Relaxed point defects in KDyS2 (R-3m)

Each is one defect in a periodic cell, named by the atoms that it adds and removes. Nearby atoms may have rearranged, and its site needn't be the most stable one. Unless it was free, the lattice is the bulk crystal's, which may come from another functional.

P in place of one S atom (Dy12K12PS23, charge +3), loosely relaxed in r2SCAN:
48
Lattice="-8.0695 2.3295 -7.315 -2.0174 -8.1531 -7.315 -10.0869 1.1647 7.315" pbc="T T T"
S -11.736 -4.78 -12.131
S -8.451 -4.732 -12.1
P -10.111 -5.324 -10.802
Dy -10.062 -2.743 -10.769
S -6.161 -5.884 -9.469
S -12.186 -2.209 -9.379
S -7.986 -2.183 -9.357
K -16.091 -4.707 -7.332
K -4.007 -4.688 -7.287
K -12.166 -4.593 -7.251
K -10.099 -1.157 -7.252
K -8.05 2.214 -7.346
K -8.049 -4.629 -7.246
K -14.221 -1.175 -7.245
S -8.053 -0.153 -5.153
S -12.175 -0.097 -5.168
S -7.993 -7.007 -5.107
S -6.009 -3.584 -5.088
S -14.225 -3.504 -5.069
S -10.109 -3.527 -5.123
Dy -10.223 0.819 -3.762
Dy -8.079 -2.433 -3.66
Dy -5.945 0.899 -3.726
Dy -14.117 -5.824 -3.598
Dy -10.06 -5.821 -3.646
Dy -12.146 -2.44 -3.622
Dy -4.083 -2.258 -3.641
Dy -14.122 1.145 -3.626
Dy -6.094 -5.823 -3.53
Dy -16.099 -2.299 -3.487
S -2.027 -1.176 -2.168
S -16.077 2.347 -2.156
S -11.98 2.258 -2.217
S -12.104 -4.709 -2.131
S -8.064 -4.707 -2.116
S -14.098 -1.196 -2.127
S -10.074 -1.245 -2.148
S -6.098 -1.179 -2.137
K -10.128 -3.528 0.042
K -4.034 -0.053 0.004
K -16.053 -0.03 0.04
K -12.063 0.068 -0.047
K -8.079 -0.082 0.1
S -12.098 -2.083 2.086
S -14.088 1.168 2.144
S -8.101 -2.384 2.25
S -10.068 1.231 2.184
Dy -10.007 -1.006 3.673

P in place of one S atom (Dy12K12PS23, charge +2, atomic moments summing to 0.5 μB), relaxed in r2SCAN:
48
Lattice="-8.0695 2.3295 -7.315 -2.0174 -8.1531 -7.315 -10.0869 1.1647 7.315" pbc="T T T"
S -11.697 -4.896 -11.895
Dy -9.863 -3.044 -10.966
P -10.615 -5.512 -10.126
S -6.122 -5.839 -9.462
S -12.057 -2.262 -9.471
S -7.966 -2.213 -9.406
K -16.139 -4.659 -7.296
K -12.177 -4.594 -7.272
K -8.042 -4.612 -7.265
K -10.079 -1.166 -7.293
K -8.021 2.288 -7.278
S -12.24 -0.113 -5.216
S -7.983 -6.984 -5.119
S -6.007 -3.57 -5.094
S -14.161 -3.521 -5.109
S -10.086 -3.518 -5.125
S -18.165 -3.445 -5.057
S -8.093 -0.053 -5.094
Dy -5.974 1.121 -3.76
Dy -10.061 -5.83 -3.659
Dy -8.043 -2.386 -3.657
Dy -10.33 0.728 -3.684
Dy -14.123 -5.825 -3.609
Dy -12.163 -2.45 -3.64
Dy -16.109 -2.313 -3.618
Dy -4.052 -2.287 -3.616
Dy -14.157 1.145 -3.649
Dy -6.055 -5.826 -3.523
S -8.047 -4.694 -2.153
S -14.1 -1.185 -2.16
S -6.085 -1.099 -2.179
S -12.103 2.256 -2.183
S -16.102 2.355 -2.152
S -12.1 -4.705 -2.141
S -10.096 -1.327 -2.114
S -2.009 -1.147 -2.149
K -14.095 -3.473 -0.005
K -10.075 -3.545 0.034
K -6.124 -3.501 -0.008
K -16.077 -0.002 0.041
K -12.101 0.048 -0.016
K -8.099 -0.032 0.046
K -4.052 -0.046 -0.011
S -12.096 -2.137 2.123
S -8.096 -2.321 2.203
S -14.116 1.186 2.178
S -10.08 1.223 2.176
Dy -10.02 -1.027 3.675
